Relaxed surfaces of Nb3Te (Pm-3n)

Miller indices refer to the conventional cell with roughly a = 5.3 Å. A slab's termination, or an adsorbate's site, needn't be the most stable one. Unless it was free, the lattice is the bulk crystal's, which may come from another functional.

A (110) slab (18 Nb and 6 Te atoms), relaxed in r2SCAN with the first 8 atoms held:
24
Lattice="5.2693 0 0 0 7.4519 0 0 0 25.0264" pbc="T T F"
Te 2.635 0 11.116
Te 0 3.726 11.116
Nb 2.635 4.657 12.047
Nb 0 6.52 12.047
Nb 1.317 1.863 12.979
Nb 3.952 1.863 12.979
Nb 0 4.657 13.91
Nb 2.635 6.52 13.91
Te 2.635 3.743 7.401
Te 0 7.435 7.401
Nb 2.635 0.838 8.391
Nb 0 2.888 8.391
Nb 1.317 5.589 9.327
Nb 3.952 5.589 9.327
Nb 0 0.975 10.163
Nb 2.635 2.751 10.163
Te 0 0.02 14.772
Te 2.635 3.706 14.772
Nb 2.635 0.978 15.948
Nb 0 2.748 15.948
Nb 1.317 5.589 16.545
Nb 3.952 5.589 16.545
Nb 0 0.708 17.458
Nb 2.635 3.018 17.458

A (110) slab (18 Nb and 6 Te atoms), relaxed in r2SCAN:
24
Lattice="5.2693 0 0 0 7.4519 0 0 0 25.9579" pbc="T T F"
Te 2.635 7.423 7.394
Nb 0 6.762 8.423
Nb 2.635 4.557 8.478
Nb 1.327 1.848 9.361
Nb 3.942 1.848 9.361
Nb 0 4.685 10.014
Nb 2.635 6.453 10.168
Te 2.635 3.728 11.156
Te 0 7.423 11.166
Nb 2.635 0.931 12.023
Nb 0 2.789 12.007
Nb 1.317 5.581 12.979
Nb 3.952 5.581 12.979
Nb 0 0.931 13.935
Nb 2.635 2.789 13.95
Te 0 3.728 14.802
Te 2.635 7.423 14.792
Nb 0 6.453 15.79
Nb 2.635 4.685 15.944
Nb 1.307 1.848 16.597
Nb 3.962 1.848 16.597
Nb 0 4.557 17.479
Nb 2.635 6.762 17.535
Te 0 7.423 18.564

A (100) slab (36 Nb and 12 Te atoms), relaxed in r2SCAN:
48
Lattice="7.4519 0 0 0 7.4519 0 0 0 30.5879" pbc="T T F"
Nb 1.863 1.863 7.687
Te 3.813 3.813 8.521
Te 7.365 7.365 8.521
Nb 4.564 0.987 8.894
Nb 6.614 2.738 8.894
Nb 0.987 4.564 8.894
Nb 2.738 6.614 8.894
Nb 5.589 5.589 9.901
Nb 1.863 1.863 10.078
Nb 6.541 0.934 11.318
Nb 4.637 2.792 11.318
Nb 2.792 4.637 11.318
Nb 0.934 6.541 11.318
Te 7.431 3.747 11.406
Te 3.747 7.431 11.406
Nb 5.589 5.589 12.615
Nb 1.863 1.863 12.683
Nb 4.66 0.933 14.005
Nb 6.518 2.793 14.005
Te 3.727 3.727 13.95
Nb 0.933 4.66 14.005
Nb 2.793 6.518 14.005
Te 7.451 7.451 13.95
Nb 1.863 1.863 15.314
Nb 5.589 5.589 15.273
Te 3.725 0.001 16.638
Nb 6.519 0.934 16.583
Nb 4.659 2.792 16.583
Te 0.001 3.725 16.638
Nb 2.792 4.659 16.583
Nb 0.934 6.519 16.583
Nb 5.589 5.589 17.905
Nb 1.863 1.863 17.972
Te 0.021 0.021 19.182
Te 3.705 3.705 19.182
Nb 4.66 0.911 19.27
Nb 6.518 2.815 19.27
Nb 0.911 4.66 19.27
Nb 2.815 6.518 19.27
Nb 5.589 5.589 20.51
Nb 1.863 1.863 20.687
Nb 6.464 0.838 21.693
Nb 4.713 2.888 21.693
Nb 2.888 4.713 21.693
Nb 0.838 6.464 21.693
Te 3.639 0.087 22.067
Te 0.087 3.639 22.067
Nb 5.589 5.589 22.9

A (211) slab (30 Nb and 10 Te atoms), relaxed in r2SCAN:
40
Lattice="7.4519 0 0 0 9.1267 0 0 0 24.4603" pbc="T T F"
Nb 2.732 3.87 7.676
Nb 4.72 8.433 7.676
Te 7.374 2.98 7.777
Te 0.078 7.544 7.777
Nb 2.07 0.644 7.979
Nb 5.382 5.207 7.979
Nb 4.54 2.35 8.531
Nb 2.912 6.913 8.531
Nb 6.494 0.755 9.516
Nb 0.958 5.319 9.516
Nb 1.843 2.282 10.024
Nb 5.609 6.846 10.024
Te 3.724 0.025 10.183
Te 3.728 4.588 10.183
Nb 6.546 3.816 10.585
Nb 0.906 8.379 10.585
Nb 4.669 2.286 11.654
Nb 2.783 6.849 11.654
Te 0 1.521 12.23
Nb 1.827 3.803 12.23
Te 0 6.084 12.23
Nb 5.625 8.366 12.23
Nb 2.783 0.756 12.806
Nb 4.669 5.319 12.806
Nb 6.546 3.79 13.875
Nb 0.906 8.353 13.875
Te 3.728 3.018 14.277
Te 3.724 7.581 14.277
Nb 5.609 0.76 14.436
Nb 1.843 5.323 14.436
Nb 0.958 2.287 14.944
Nb 6.494 6.85 14.944
Nb 2.912 0.692 15.929
Nb 4.54 5.256 15.929
Nb 5.382 2.398 16.481
Nb 2.07 6.961 16.481
Te 0.078 0.062 16.684
Te 7.374 4.625 16.684
Nb 2.732 3.736 16.784
Nb 4.72 8.299 16.784

A (210) slab (60 Nb and 20 Te atoms), relaxed in r2SCAN:
80
Lattice="5.2693 0 0 0 23.565 0 0 0 26.5625" pbc="T T F"
Te 0 23.493 7.335
Te 2.635 3.531 8.304
Nb 0 4.888 8.281
Te 2.635 15.253 8.306
Nb 0 16.576 8.29
Nb 2.635 0.388 8.571
Nb 2.635 6.423 8.662
Nb 1.399 9.5 8.748
Nb 3.87 9.5 8.748
Nb 2.635 12.206 8.669
Nb 2.635 18.177 8.677
Nb 1.369 21.28 8.73
Nb 3.901 21.28 8.73
Nb 0 2.386 9.173
Nb 0 14.166 9.251
Te 0 7.188 9.724
Te 0 18.927 9.665
Nb 0 11.803 10.222
Nb 0 0.041 10.31
Nb 2.635 1.782 10.799
Nb 1.32 4.725 10.886
Nb 3.95 4.725 10.886
Nb 2.635 13.561 10.853
Nb 1.322 16.484 10.905
Nb 3.948 16.484 10.905
Nb 2.635 19.416 10.935
Nb 2.635 7.663 10.951
Te 2.635 22.408 10.999
Te 2.635 10.642 11.051
Nb 0 21.22 11.499
Nb 0 9.465 11.556
Te 0 2.377 12.052
Te 0 14.135 12.112
Nb 0 7.078 12.678
Nb 0 18.859 12.659
Nb 2.635 2.95 13.222
Nb 1.31 0.003 13.253
Nb 3.96 0.003 13.253
Te 2.635 5.891 13.281
Nb 2.635 8.833 13.34
Nb 1.31 11.78 13.31
Nb 3.96 11.78 13.31
Nb 2.635 14.723 13.268
Te 2.635 17.674 13.281
Nb 2.635 20.625 13.294
Nb 0 4.705 13.885
Nb 0 16.489 13.903
Te 0 9.406 14.51
Te 0 21.212 14.451
Nb 0 2.317 15.007
Nb 0 14.128 15.063
Te 2.635 1.14 15.511
Nb 2.635 4.119 15.612
Te 2.635 12.939 15.563
Nb 2.635 15.931 15.627
Nb 1.32 7.057 15.676
Nb 3.95 7.057 15.676
Nb 1.322 18.864 15.658
Nb 3.948 18.864 15.658
Nb 2.635 21.787 15.709
Nb 2.635 10 15.764
Nb 0 11.742 16.252
Nb 0 23.545 16.341
Te 0 4.594 16.839
Te 0 16.421 16.898
Nb 0 21.182 17.311
Nb 0 9.396 17.39
Nb 1.399 2.283 17.815
Nb 3.87 2.283 17.815
Nb 1.369 14.068 17.833
Nb 3.901 14.068 17.833
Nb 2.635 5.359 17.9
Nb 2.635 17.17 17.885
Nb 2.635 23.141 17.894
Nb 2.635 11.395 17.992
Nb 0 6.894 18.282
Te 2.635 8.252 18.258
Nb 0 18.771 18.272
Te 2.635 20.094 18.257
Te 0 11.854 19.227

A (321) slab (48 Nb and 16 Te atoms), relaxed in r2SCAN with the first 24 atoms held:
64
Lattice="9.1267 0 0 3.0422 11.383 0 0 0 26.0462" pbc="T T F"
Nb 8.366 5.082 11.263
Nb 6.845 7.927 11.263
Nb 2.282 1.22 11.615
Nb 3.803 6.911 11.615
Te 4.563 9.757 11.615
Te 9.127 9.757 11.615
Nb 8.366 0.203 11.967
Nb 6.845 3.049 11.967
Nb 5.324 1.016 12.671
Nb 3.803 3.862 12.671
Nb 0.761 2.846 13.023
Te 1.521 5.691 13.023
Te 6.084 5.691 13.023
Nb 2.282 8.537 13.023
Nb 8.366 7.521 13.375
Nb 6.845 10.367 13.375
Nb 5.324 8.334 14.079
Nb 3.803 11.18 14.079
Te 3.042 1.626 14.431
Te 7.606 1.626 14.431
Nb 8.366 4.472 14.431
Nb 9.887 10.163 14.431
Nb 5.324 3.456 14.783
Nb 3.803 6.301 14.783
Te 10.561 10.552 7.393
Nb 8.543 1.91 7.673
Nb 5.131 1.12 7.902
Nb 3.819 3.832 8.022
Nb 9.717 4.468 8.462
Nb 2.33 1.919 8.577
Te 7.571 6.484 8.651
Te 3.007 6.59 8.687
Nb 6.876 3.498 8.825
Nb 8.479 9.256 8.915
Nb 5.347 8.453 9.245
Nb 3.802 11.267 9.263
Nb 6.85 0.657 9.819
Nb 11.432 9.181 9.914
Nb 6.901 10.944 10.079
Nb 5.324 5.284 10.169
Te 4.574 2.434 10.317
Te 9.153 2.452 10.328
Nb 2.272 4.318 10.513
Nb 9.873 7.124 10.552
Nb 2.278 4.241 15.487
Nb 9.898 7.084 15.541
Te 7.576 8.949 15.722
Te 3.025 8.96 15.715
Nb 5.267 0.43 15.859
Nb 6.843 6.096 15.867
Nb 0.747 2.191 16.102
Nb 5.31 10.788 16.314
Nb 8.314 0.137 16.797
Nb 6.895 2.925 16.822
Nb 3.758 2.054 17.119
Nb 5.265 7.886 17.209
Te 9.15 4.773 17.35
Te 4.545 4.916 17.357
Nb 9.825 9.465 17.475
Nb 2.448 7.001 17.628
Nb 8.299 7.521 18.014
Nb 7.06 10.112 18.213
Nb 3.716 9.504 18.348
Te 6.058 0.786 18.667

A (221) slab (72 Nb and 24 Te atoms), relaxed in r2SCAN:
96
Lattice="11.7825 0 0 -4.713 14.139 0 0 0 25.3186" pbc="T T F"
Te 1.222 0.382 7.35
Nb 5.814 13.043 7.62
Nb 8.24 5.985 7.662
Nb 8.218 0.571 8.092
Nb 5.887 7.672 8.105
Te 2.427 4.72 8.171
Te 0.039 11.729 8.188
Nb 5.673 4.812 8.337
Nb 3.264 11.85 8.35
Nb -0.538 4.534 8.424
Nb -2.953 11.634 8.392
Nb 10.506 1.513 8.8
Nb 8.131 8.61 8.84
Te 5.813 1.944 9.005
Te 3.454 8.994 9.015
Nb 8.27 3.83 9.104
Nb 5.902 10.876 9.109
Nb 3.433 0.279 9.212
Nb 1.05 7.297 9.232
Nb 1.103 2.377 9.627
Nb -1.271 9.431 9.66
Nb -1.717 6.26 9.889
Nb 4.186 6.235 10.009
Nb -4.11 13.317 9.968
Nb 1.8 13.319 10.004
Te 7.122 6.281 10.238
Te 4.745 13.34 10.223
Nb 1.132 10.169 10.444
Nb 3.506 3.108 10.45
Nb 1.197 5.335 10.848
Nb -1.175 12.407 10.83
Nb 8.217 1.761 10.868
Te 10.555 3.537 10.948
Nb 5.853 8.832 10.876
Te 8.195 10.609 10.941
Nb 5.875 3.885 11.308
Nb 3.512 10.948 11.305
Te 2.377 0.782 11.776
Nb 5.344 0.79 11.767
Nb 11.24 0.817 11.772
Te 0.017 7.851 11.786
Nb 2.979 7.857 11.761
Nb 8.89 7.886 11.778
Nb 8.241 4.687 12.266
Nb 5.874 11.763 12.261
Nb 1.207 3.333 12.604
Nb -1.159 10.411 12.593
Te 1.172 12.174 12.649
Te 3.541 5.107 12.669
Nb 5.872 6.87 12.726
Nb 3.506 13.948 12.714
Nb -1.161 5.518 13.058
Nb -3.528 12.594 13.053
Nb 9.968 2.325 13.547
Te 7.049 2.36 13.542
Te 4.696 9.43 13.532
Nb 7.606 9.395 13.54
Nb 4.082 2.352 13.551
Nb 1.734 9.424 13.558
Nb 1.201 6.333 14.014
Nb -1.162 13.396 14.011
Te 8.301 6.672 14.377
Nb -1.14 8.449 14.443
Te 5.94 13.744 14.37
Nb 1.209 1.381 14.451
Nb 5.888 4.874 14.489
Nb 3.516 11.946 14.471
Nb 5.92 0.034 14.868
Nb 3.581 7.112 14.874
Te -0.032 3.941 15.096
Te -2.409 11 15.08
Nb 2.913 3.962 15.315
Nb 0.527 11.046 15.309
Nb 8.823 3.964 15.351
Nb 6.43 11.021 15.429
Nb 8.323 0.765 15.692
Nb 5.984 7.85 15.659
Nb 5.993 2.863 16.107
Nb 3.663 9.984 16.086
Nb -1.189 6.405 16.21
Nb -3.557 13.451 16.214
Te 3.613 1.198 16.314
Te 1.259 8.287 16.304
Nb 10.702 1.629 16.518
Nb 8.365 8.671 16.479
Nb 7.666 5.647 16.927
Nb 5.251 12.747 16.895
Nb 1.449 5.431 16.969
Nb -0.96 12.469 16.982
Te 4.674 5.552 17.131
Te 2.286 12.561 17.148
Nb 1.208 2.571 17.227
Nb -1.174 9.609 17.214
Nb -1.101 4.238 17.699
Nb -3.527 11.296 17.656
Te 8.204 2.76 17.968

A (310) slab (84 Nb and 28 Te atoms), relaxed in r2SCAN:
112
Lattice="5.2693 0 0 0 33.326 0 0 0 26.4441" pbc="T T F"
Nb 1.391 30.88 7.756
Nb 3.878 30.88 7.756
Nb 2.635 0.27 7.943
Nb 2.635 17.333 7.949
Te 2.635 20.211 7.909
Te 2.635 3.292 7.965
Nb 0 4.596 8.114
Te 0 11.54 8.093
Nb 0 21.393 8.118
Te 0 28.301 8.252
Nb 2.635 6.124 8.718
Nb 0 18.867 8.694
Nb 0 2.098 8.765
Nb 2.635 22.977 8.795
Nb 1.367 9.156 9.169
Nb 3.902 9.156 9.169
Nb 1.376 25.948 9.336
Nb 3.893 25.948 9.336
Nb 2.635 11.826 9.379
Nb 0 16.413 9.444
Nb 0 32.949 9.406
Te 2.635 14.935 9.547
Nb 2.635 28.742 9.493
Te 0 6.71 9.816
Te 0 23.489 9.847
Te 2.635 31.69 10.112
Nb 0 13.714 10.216
Nb 2.635 18.028 10.211
Nb 2.635 1.278 10.278
Nb 0 30.433 10.406
Nb 1.322 4.151 10.713
Nb 3.947 4.151 10.713
Nb 1.321 20.904 10.694
Nb 3.949 20.904 10.694
Nb 0 11.251 11.034
Nb 2.635 7.032 11.121
Nb 2.635 23.783 11.201
Nb 0 27.974 11.263
Te 0 18.396 11.526
Te 0 1.665 11.597
Te 2.635 9.976 11.57
Nb 2.635 12.897 11.787
Te 2.635 26.743 11.773
Nb 0 8.742 11.919
Nb 0 25.44 12.057
Nb 2.635 29.596 12.097
Nb 1.329 15.802 12.166
Nb 3.94 15.802 12.166
Nb 1.309 32.506 12.486
Nb 3.96 32.506 12.486
Nb 2.635 18.76 12.742
Nb 2.635 2.087 12.825
Nb 0 6.247 12.76
Nb 0 22.917 12.789
Te 0 13.325 13.087
Te 2.635 4.999 13.222
Te 2.635 21.662 13.222
Te 0 29.998 13.357
Nb 2.635 7.911 13.619
Nb 0 3.751 13.684
Nb 0 20.406 13.655
Nb 2.635 24.564 13.702
Nb 1.309 10.818 13.958
Nb 3.96 10.818 13.958
Nb 2.635 13.728 14.347
Nb 1.329 27.522 14.278
Nb 3.94 27.522 14.278
Nb 0 17.884 14.387
Nb 0 1.256 14.525
Te 2.635 16.58 14.671
Nb 2.635 30.426 14.657
Te 0 8.333 14.847
Te 2.635 0.022 14.874
Te 0 24.928 14.918
Nb 0 15.35 15.181
Nb 2.635 19.541 15.243
Nb 2.635 2.966 15.323
Nb 0 32.073 15.41
Nb 1.322 5.847 15.731
Nb 3.947 5.847 15.731
Nb 1.321 22.42 15.75
Nb 3.949 22.42 15.75
Nb 0 12.891 16.038
Nb 2.635 8.719 16.166
Nb 2.635 25.296 16.233
Nb 0 29.61 16.228
Te 2.635 11.634 16.332
Te 0 3.288 16.628
Te 0 19.834 16.597
Te 2.635 28.388 16.897
Nb 0 10.375 17.038
Nb 2.635 14.582 16.951
Nb 0 26.911 17
Nb 1.376 17.376 17.108
Nb 3.893 17.376 17.108
Nb 2.635 31.497 17.065
Nb 1.367 0.841 17.275
Nb 3.902 0.841 17.275
Nb 2.635 20.346 17.649
Nb 2.635 3.874 17.726
Nb 0 7.9 17.679
Nb 0 24.457 17.75
Te 0 15.022 18.192
Nb 0 5.402 18.33
Nb 0 21.93 18.326
Te 0 31.784 18.351
Te 2.635 6.706 18.479
Nb 2.635 9.728 18.501
Te 2.635 23.113 18.535
Nb 2.635 25.991 18.496
Nb 1.391 12.444 18.688
Nb 3.878 12.444 18.688
